Relaxed point defects in NbTlK3O3F3 (R3c)

Each is one defect in a periodic cell, named by the atoms that it adds and removes. Nearby atoms may have rearranged, and its site needn't be the most stable one. Unless it was free, the lattice is the bulk crystal's, which may come from another functional.

One interstitial H atom (F18HK18Nb6O18Tl6, charge +1), loosely relaxed in r2SCAN+rVV10:
67
Lattice="5.0209 8.6964 0 10.0417 0 0 0 0 -13.4362" pbc="T T T"
Tl 4.917 2.749 -12.369
O 9.092 4.493 -12.407
K 11.491 2.882 -12.296
O 11.698 5.642 -12.29
O 9.393 7.334 -12.344
F 1.591 0.209 -12.183
F 9.083 1.363 -12.241
K 6.715 5.941 -12.238
K 11.855 8.553 -12.239
F 4.34 7.288 -12.107
Nb 10.029 5.81 -11.479
O 5.629 4.363 -10.2
Tl 10.033 0.136 -10.123
O 5.939 1.52 -10.055
K 8.232 3.094 -10.095
K 8.532 8.676 -10.071
O 3.315 2.693 -10.044
K 13.253 5.685 -10.028
F 8.358 5.967 -10.031
F 10.623 4.331 -9.947
F 10.923 7.076 -9.897
Nb 4.982 2.894 -9.24
K 6.393 5.839 -8.08
Tl 9.878 5.79 -7.96
K 6.774 0.206 -7.791
O 9.352 1.54 -7.752
K 1.763 2.8 -7.831
F 6.658 3.175 -7.813
F 4.044 4.274 -7.767
O 14.139 7.387 -7.846
O 6.695 8.617 -7.836
F 4.421 1.55 -7.599
Nb 0.032 0.027 -6.964
Tl 5.196 3.181 -5.666
O 10.584 7.324 -5.669
K 3.3 0.133 -5.578
O 10.81 4.496 -5.631
K 13.333 5.989 -5.585
F 5.936 7.075 -5.579
O 8.165 5.635 -5.51
H 7.373 6.224 -5.508
F 8.482 0.026 -5.425
F 0.888 1.263 -5.36
K 8.571 2.814 -5.437
Nb 10.015 5.87 -4.718
O 4.042 1.633 -3.465
F 11.617 6.039 -3.408
Tl 5.075 8.424 -3.375
K 6.541 0.028 -3.276
O 6.672 2.774 -3.322
K 11.719 3.042 -3.277
O 4.362 4.494 -3.308
F 9.039 7.166 -3.278
F 9.383 4.416 -3.197
K 6.902 5.576 -2.934
Nb 4.99 2.921 -2.523
O 10.701 1.456 -1.201
K 3.25 0.203 -1.097
F 5.643 1.387 -1.068
Tl 10.155 5.92 -1.107
O 13.412 8.469 -1.117
K 8.234 2.744 -1.043
F 3.355 3.038 -1.046
O 5.996 7.311 -1.026
F 5.909 4.153 -0.892
K 3.587 5.725 -0.939
Nb 15.051 8.693 -0.256

One interstitial H atom (F18HK18Nb6O18Tl6, charge -1), loosely relaxed in r2SCAN+rVV10:
67
Lattice="5.0209 8.6964 0 10.0417 0 0 0 0 -13.4362" pbc="T T T"
F 9.002 1.403 -12.423
Tl 4.988 2.798 -12.356
F 1.589 0.233 -12.29
O 9.091 4.477 -12.326
O 11.711 5.621 -12.321
K 11.47 2.844 -12.233
K 6.737 6.011 -12.193
F 4.269 7.338 -12.225
O 9.392 7.318 -12.232
K 11.875 8.543 -12.197
Nb 10.079 5.778 -11.427
O 5.703 4.265 -10.197
Tl 0.084 0.143 -10.099
O 3.357 2.626 -10.105
H 6.022 7.114 -10.053
O 5.966 1.457 -10.036
K 8.315 3.02 -10.006
F 10.76 4.283 -9.961
K 3.401 5.798 -10.049
K 8.456 8.572 -9.968
F 8.548 5.849 -9.867
F 11.049 7.061 -9.908
Nb 4.997 2.832 -9.247
Tl 10.148 5.735 -7.857
K 6.483 5.831 -7.893
K 6.767 0.204 -7.757
K 1.768 2.742 -7.84
F 4.031 4.232 -7.81
O 14.059 7.449 -7.809
O 6.642 8.684 -7.76
F 6.569 3.088 -7.718
F 4.348 1.435 -7.644
O 9.294 1.632 -7.588
Nb 10.01 0.07 -6.916
Tl 4.965 3.019 -5.683
O 8.403 5.639 -5.58
O 10.719 7.331 -5.576
O 11.028 4.476 -5.526
K 13.304 6.042 -5.522
F 5.699 7.178 -5.525
K 8.237 8.576 -5.532
K 8.536 2.886 -5.406
F 8.417 0.135 -5.345
F 0.943 1.322 -5.333
Nb 10.037 5.829 -4.712
O 4.023 1.593 -3.402
O 6.639 2.773 -3.38
Tl 5.08 8.567 -3.394
K 11.742 3.08 -3.28
O 4.318 4.455 -3.335
K 6.821 5.643 -3.284
K 11.532 8.691 -3.292
F 9.355 4.377 -3.174
F 11.625 5.997 -3.181
F 9.061 7.156 -3.231
Nb 4.989 2.918 -2.523
O 10.699 1.491 -1.239
O 13.402 8.494 -1.228
K 3.24 0.213 -1.068
F 5.665 1.4 -1.063
K 8.232 2.796 -1.1
Tl 10.01 5.892 -1.105
O 5.979 7.329 -1.081
F 3.382 3.05 -1.01
F 5.925 4.183 -0.976
K 3.527 5.758 -1.028
Nb 9.999 0.018 -0.316

One interstitial H atom (F18HK18Nb6O18Tl6, atomic moments summing to 0.9 μB), loosely relaxed in r2SCAN+rVV10:
67
Lattice="5.0209 8.6964 0 10.0417 0 0 0 0 -13.4362" pbc="T T T"
Tl 4.925 2.767 -12.363
O 9.081 4.474 -12.391
K 11.486 2.881 -12.275
O 11.684 5.637 -12.308
K 6.722 5.94 -12.256
O 9.369 7.321 -12.346
F 1.586 0.191 -12.189
F 9.078 1.341 -12.231
K 11.842 8.536 -12.236
F 4.334 7.264 -12.149
Nb 10.021 5.803 -11.472
O 5.61 4.357 -10.199
Tl 10.027 0.084 -10.133
O 5.949 1.515 -10.049
O 3.312 2.66 -10.037
K 8.259 3.098 -10.043
F 10.657 4.315 -9.972
K 13.203 5.656 -10
F 8.348 5.935 -10.042
K 8.552 8.619 -9.995
F 10.929 7.085 -9.942
Nb 4.977 2.881 -9.237
K 6.419 5.824 -8.066
O 6.673 8.581 -7.859
K 6.727 0.148 -7.771
O 9.33 1.513 -7.812
K 1.758 2.816 -7.766
F 6.641 3.15 -7.802
F 4.063 4.263 -7.769
O 14.11 7.363 -7.841
Tl 9.897 5.694 -7.731
F 4.392 1.529 -7.607
Nb 0.009 0.016 -6.988
Tl 5.181 3.149 -5.653
O 10.85 4.523 -5.717
O 8.174 5.64 -5.656
K 3.285 0.097 -5.576
K 13.288 5.987 -5.568
F 5.859 7.124 -5.559
F 0.92 1.309 -5.451
K 8.611 2.885 -5.489
H 7.39 6.211 -5.547
O 10.651 7.485 -5.508
F 8.515 0.078 -5.42
Nb 10.04 5.968 -4.664
O 4.03 1.63 -3.444
K 11.742 3.141 -3.374
Tl 5.151 8.554 -3.402
O 6.673 2.752 -3.323
O 4.386 4.47 -3.317
F 11.752 5.951 -3.328
K 6.571 0.004 -3.245
F 9.348 4.419 -3.225
F 8.929 7.221 -3.184
K 6.88 5.584 -3.027
Nb 4.998 2.907 -2.51
O 10.705 1.478 -1.18
Tl 10.126 5.906 -1.159
K 3.251 0.202 -1.087
O 5.984 7.321 -1.063
O 13.41 8.494 -1.128
F 5.657 1.388 -1.042
K 8.248 2.764 -1.049
F 3.369 3.048 -1.031
K 3.551 5.744 -1.012
F 5.922 4.16 -0.9
Nb 15.048 8.695 -0.268
